Relaxed structures: P-421m BaS3(100) on P63/mmc MoSe2(0001)

4 cells of BaS3(100) on 12 of MoSe2(0001), with [010] along [11-20]; the film is strained by +3.3% and −3.6% in the plane and +0.9% along its normal. The learned potential PET-MAD placed the film on the substrate, for up to three pairs of terminations. DFT then relaxed up to 6 Å on each side of the interface, with the rest of the substrate held and the rest of the film rigid, and the same atoms of each slab alone.

The interface (24 Ba, 48 Mo, 72 S and 96 Se atoms), relaxed in r2SCAN+rVV10:
240
Lattice="-6.6199 0 0 0 -17.1991 0 0 0 60.48" pbc="T T F"
Se -4.96 -16.244 7.3
Se -1.65 -16.244 7.3
Se -6.615 -13.377 7.3
Se -3.305 -13.377 7.3
Se -4.96 -10.511 7.3
Se -1.65 -10.511 7.3
Se -6.615 -7.644 7.3
Se -3.305 -7.644 7.3
Se -4.96 -4.778 7.3
Se -1.65 -4.778 7.3
Se -6.615 -1.911 7.3
Se -3.305 -1.911 7.3
Mo -6.617 -15.289 8.954
Mo -3.307 -15.289 8.954
Mo -4.962 -12.422 8.954
Mo -1.652 -12.422 8.954
Mo -6.617 -9.556 8.954
Mo -3.307 -9.556 8.954
Mo -4.962 -6.689 8.954
Mo -1.652 -6.689 8.954
Mo -6.617 -3.823 8.954
Mo -3.307 -3.823 8.954
Mo -4.962 -0.956 8.954
Mo -1.652 -0.956 8.954
Se -4.962 -16.245 10.603
Se -1.653 -16.245 10.603
Se -6.617 -13.379 10.603
Se -3.307 -13.379 10.603
Se -4.962 -10.512 10.603
Se -1.653 -10.512 10.603
Se -6.617 -7.646 10.603
Se -3.307 -7.646 10.603
Se -4.962 -4.779 10.603
Se -1.653 -4.779 10.603
Se -6.617 -1.913 10.603
Se -3.307 -1.913 10.603
Se -3.31 -15.288 13.888
Se 0 -15.288 13.888
Se -4.965 -12.422 13.888
Se -1.655 -12.422 13.888
Se -3.31 -9.555 13.888
Se 0 -9.555 13.888
Se -4.965 -6.689 13.888
Se -1.655 -6.689 13.888
Se -3.31 -3.822 13.888
Se 0 -3.822 13.888
Se -4.965 -0.956 13.888
Se -1.655 -0.956 13.888
Mo -4.965 -16.244 15.547
Mo -1.655 -16.244 15.547
Mo -3.31 -13.377 15.547
Mo 0 -13.377 15.547
Mo -4.965 -10.511 15.547
Mo -1.655 -10.511 15.547
Mo -3.31 -7.644 15.547
Mo 0 -7.644 15.547
Mo -4.965 -4.777 15.547
Mo -1.655 -4.777 15.547
Mo -3.31 -1.911 15.547
Mo 0 -1.911 15.547
Se -3.31 -15.288 17.207
Se 0 -15.288 17.207
Se -4.965 -12.422 17.207
Se -1.655 -12.422 17.207
Se -3.31 -9.555 17.207
Se 0 -9.555 17.207
Se -4.965 -6.689 17.207
Se -1.655 -6.689 17.207
Se -3.31 -3.822 17.207
Se 0 -3.822 17.207
Se -4.965 -0.956 17.207
Se -1.655 -0.956 17.207
Se -4.965 -16.244 20.451
Se -1.655 -16.244 20.451
Se -3.31 -13.377 20.451
Se 0 -13.377 20.451
Se -4.965 -10.511 20.451
Se -1.655 -10.511 20.451
Se -3.31 -7.644 20.451
Se 0 -7.644 20.451
Se -4.965 -4.777 20.451
Se -1.655 -4.777 20.451
Se -3.31 -1.911 20.451
Se 0 -1.911 20.451
Mo -3.31 -15.288 22.111
Mo 0 -15.288 22.111
Mo -4.965 -12.422 22.111
Mo -1.655 -12.422 22.111
Mo -3.31 -9.555 22.111
Mo 0 -9.555 22.111
Mo -4.965 -6.689 22.111
Mo -1.655 -6.689 22.111
Mo -3.31 -3.822 22.111
Mo 0 -3.822 22.111
Mo -4.965 -0.956 22.111
Mo -1.655 -0.956 22.111
Se -4.965 -16.244 23.77
Se -1.655 -16.244 23.77
Se -3.31 -13.377 23.77
Se 0 -13.377 23.77
Se -4.965 -10.511 23.77
Se -1.655 -10.511 23.77
Se -3.31 -7.644 23.77
Se 0 -7.644 23.77
Se -4.965 -4.777 23.77
Se -1.655 -4.777 23.77
Se -3.31 -1.911 23.77
Se 0 -1.911 23.77
Se -3.322 -15.273 27.023
Se -0.016 -15.267 27.028
Se -0.03 -9.559 27.033
Se -3.336 -9.55 27.029
Se -4.984 -6.673 27.024
Se -1.669 -6.674 27.021
Se -3.32 -3.816 27.036
Se -0.014 -3.822 27.033
Se -4.97 -0.953 27.022
Se -1.66 -0.953 27.016
Se -4.983 -12.421 27.051
Se -1.676 -12.414 27.05
Mo -4.981 -16.238 28.67
Mo -1.665 -16.244 28.674
Mo -3.323 -13.374 28.708
Mo -0.021 -13.37 28.707
Mo -4.993 -10.503 28.691
Mo -1.687 -10.5 28.702
Mo -3.327 -7.624 28.674
Mo -0.02 -7.641 28.675
Mo -4.98 -4.768 28.692
Mo -1.668 -4.773 28.697
Mo -3.31 -1.898 28.687
Mo -0.008 -1.908 28.677
Se -3.326 -15.312 30.319
Se -3.353 -9.519 30.318
Se -4.991 -6.686 30.34
Se -1.661 -6.69 30.339
Se -3.324 -3.805 30.345
Se -4.976 -0.944 30.337
Se -1.647 -0.948 30.332
Se -0.015 -15.292 30.351
Se -4.983 -12.414 30.369
Se -1.676 -12.409 30.369
Se -0.026 -9.541 30.357
Se -0.011 -3.811 30.357
S -3.122 -5.686 33.236
S -3.225 -1.408 33.248
S -3.096 -14.162 33.346
S -3.003 -10.129 33.298
S -1.865 -15.393 34.433
S -1.866 -6.847 34.381
S -1.899 -2.516 34.377
Ba -5.033 -16.335 34.616
S -1.819 -11.208 34.592
Ba -5.013 -7.783 34.593
Ba -5.082 -3.472 34.634
Ba -5.073 -12.049 34.694
S -0.654 -1.392 35.648
S -0.596 -14.348 35.742
S -0.614 -5.744 35.661
S -0.587 -9.982 35.763
S -3.88 -5.506 36.728
S -3.896 -1.193 36.729
S -3.875 -14.102 36.756
S -3.869 -9.784 36.752
Ba -1.76 -3.449 37.929
Ba -1.766 -16.358 37.956
S -5.072 -12.975 38.015
Ba -1.759 -12.047 37.964
S -5.083 -8.663 38.009
Ba -1.751 -7.748 37.955
S -5.083 -4.381 37.992
S -5.089 -0.069 37.999
S -6.3 -14.102 39.234
S -6.299 -9.802 39.234
S -6.299 -5.502 39.234
S -6.299 -1.202 39.234
S -2.998 -14.332 40.215
S -2.998 -10.032 40.215
S -2.998 -5.732 40.215
S -2.998 -1.433 40.215
S -1.771 -15.481 41.433
S -1.771 -11.181 41.433
S -1.771 -6.882 41.433
S -1.771 -2.582 41.433
Ba -5.083 -16.394 41.455
Ba -5.083 -12.094 41.455
Ba -5.083 -7.795 41.455
Ba -5.083 -3.495 41.455
S -0.573 -14.366 42.697
S -0.573 -10.066 42.697
S -0.573 -5.766 42.697
S -0.573 -1.467 42.697
S -3.875 -14.129 43.679
S -3.875 -9.83 43.679
S -3.875 -5.53 43.679
S -3.875 -1.23 43.679
Ba -1.785 -16.369 44.922
S -5.099 -12.983 44.905
Ba -1.785 -12.069 44.922
S -5.099 -8.684 44.905
Ba -1.785 -7.769 44.922
S -5.099 -4.384 44.905
Ba -1.785 -3.47 44.922
S -5.099 -0.084 44.905
S -6.3 -14.102 46.162
S -6.299 -9.802 46.162
S -6.299 -5.502 46.162
S -6.299 -1.202 46.162
S -2.998 -14.332 47.143
S -2.998 -10.032 47.143
S -2.998 -5.732 47.143
S -2.998 -1.433 47.143
Ba -5.062 -16.401 48.414
S -1.768 -15.462 48.355
Ba -5.062 -12.101 48.414
S -1.768 -11.162 48.355
Ba -5.062 -7.801 48.414
S -1.768 -6.863 48.355
Ba -5.062 -3.501 48.414
S -1.768 -2.563 48.355
S -0.558 -14.33 49.607
S -0.558 -10.03 49.607
S -0.558 -5.73 49.607
S -0.558 -1.43 49.607
S -3.963 -14.139 50.724
S -3.963 -9.839 50.724
S -3.963 -5.54 50.724
S -3.963 -1.24 50.724
Ba -1.715 -16.377 51.702
Ba -1.715 -12.077 51.702
Ba -1.715 -7.777 51.702
Ba -1.715 -3.478 51.702
S -5.193 -13.025 52.023
S -5.193 -8.726 52.023
S -5.193 -4.426 52.023
S -5.193 -0.126 52.023
S -6.472 -14.145 53.178
S -6.472 -9.845 53.178
S -6.472 -5.545 53.178
S -6.472 -1.246 53.178

The strained slab of P-421m BaS3(100) alone (24 Ba and 72 S atoms), relaxed in r2SCAN+rVV10:
96
Lattice="-6.6199 0 0 0 -17.1991 0 0 0 33.6" pbc="T T F"
S -3.158 -14.294 6.821
S -3.158 -9.995 6.822
S -3.158 -5.694 6.822
S -3.158 -1.395 6.822
S -1.901 -15.42 7.999
S -1.901 -11.121 8
S -1.901 -6.821 7.999
S -1.901 -2.522 7.999
Ba -5.032 -16.345 8.286
Ba -5.032 -12.045 8.287
Ba -5.032 -7.745 8.287
Ba -5.032 -3.445 8.287
S -0.651 -14.299 9.279
S -0.651 -9.999 9.279
S -0.651 -5.699 9.279
S -0.651 -1.399 9.279
S -3.875 -14.1 10.369
S -3.875 -9.8 10.369
S -3.875 -5.5 10.369
S -3.875 -1.2 10.369
Ba -1.753 -16.348 11.555
S -5.082 -12.976 11.626
Ba -1.753 -12.048 11.555
S -5.082 -8.676 11.627
Ba -1.753 -7.748 11.555
S -5.082 -4.376 11.627
Ba -1.753 -3.448 11.554
S -5.082 -0.076 11.627
S -6.306 -14.108 12.848
S -6.306 -9.808 12.848
S -6.306 -5.508 12.848
S -6.306 -1.208 12.848
S -3.005 -14.338 13.829
S -3.005 -10.039 13.829
S -3.005 -5.739 13.829
S -3.005 -1.439 13.829
S -1.777 -15.487 15.046
S -1.777 -11.188 15.046
S -1.777 -6.888 15.046
S -1.777 -2.588 15.046
Ba -5.089 -16.401 15.069
Ba -5.089 -12.101 15.069
Ba -5.089 -7.801 15.069
Ba -5.089 -3.501 15.069
S -0.579 -14.372 16.311
S -0.579 -10.072 16.311
S -0.579 -5.773 16.311
S -0.579 -1.473 16.311
S -3.881 -14.136 17.293
S -3.881 -9.836 17.293
S -3.881 -5.536 17.293
S -3.881 -1.236 17.293
Ba -1.792 -16.375 18.536
S -5.105 -12.99 18.518
Ba -1.792 -12.075 18.536
S -5.105 -8.69 18.518
Ba -1.792 -7.776 18.536
S -5.105 -4.39 18.518
Ba -1.792 -3.476 18.536
S -5.105 -0.09 18.518
S -6.306 -14.108 19.776
S -6.306 -9.808 19.776
S -6.306 -5.508 19.776
S -6.306 -1.208 19.776
S -3.005 -14.338 20.757
S -3.005 -10.039 20.757
S -3.005 -5.739 20.757
S -3.005 -1.439 20.757
Ba -5.068 -16.407 22.028
S -1.775 -15.468 21.968
Ba -5.068 -12.107 22.028
S -1.775 -11.169 21.968
Ba -5.068 -7.807 22.028
S -1.775 -6.869 21.968
Ba -5.068 -3.507 22.028
S -1.775 -2.569 21.968
S -0.564 -14.336 23.221
S -0.564 -10.036 23.221
S -0.564 -5.736 23.221
S -0.564 -1.437 23.221
S -3.969 -14.145 24.338
S -3.969 -9.846 24.338
S -3.969 -5.546 24.338
S -3.969 -1.246 24.338
Ba -1.721 -16.383 25.316
Ba -1.721 -12.083 25.316
Ba -1.721 -7.784 25.316
Ba -1.721 -3.484 25.316
S -5.199 -13.032 25.637
S -5.199 -8.732 25.637
S -5.199 -4.432 25.637
S -5.199 -0.132 25.637
S -6.478 -14.151 26.792
S -6.478 -9.851 26.792
S -6.478 -5.552 26.792
S -6.478 -1.252 26.792
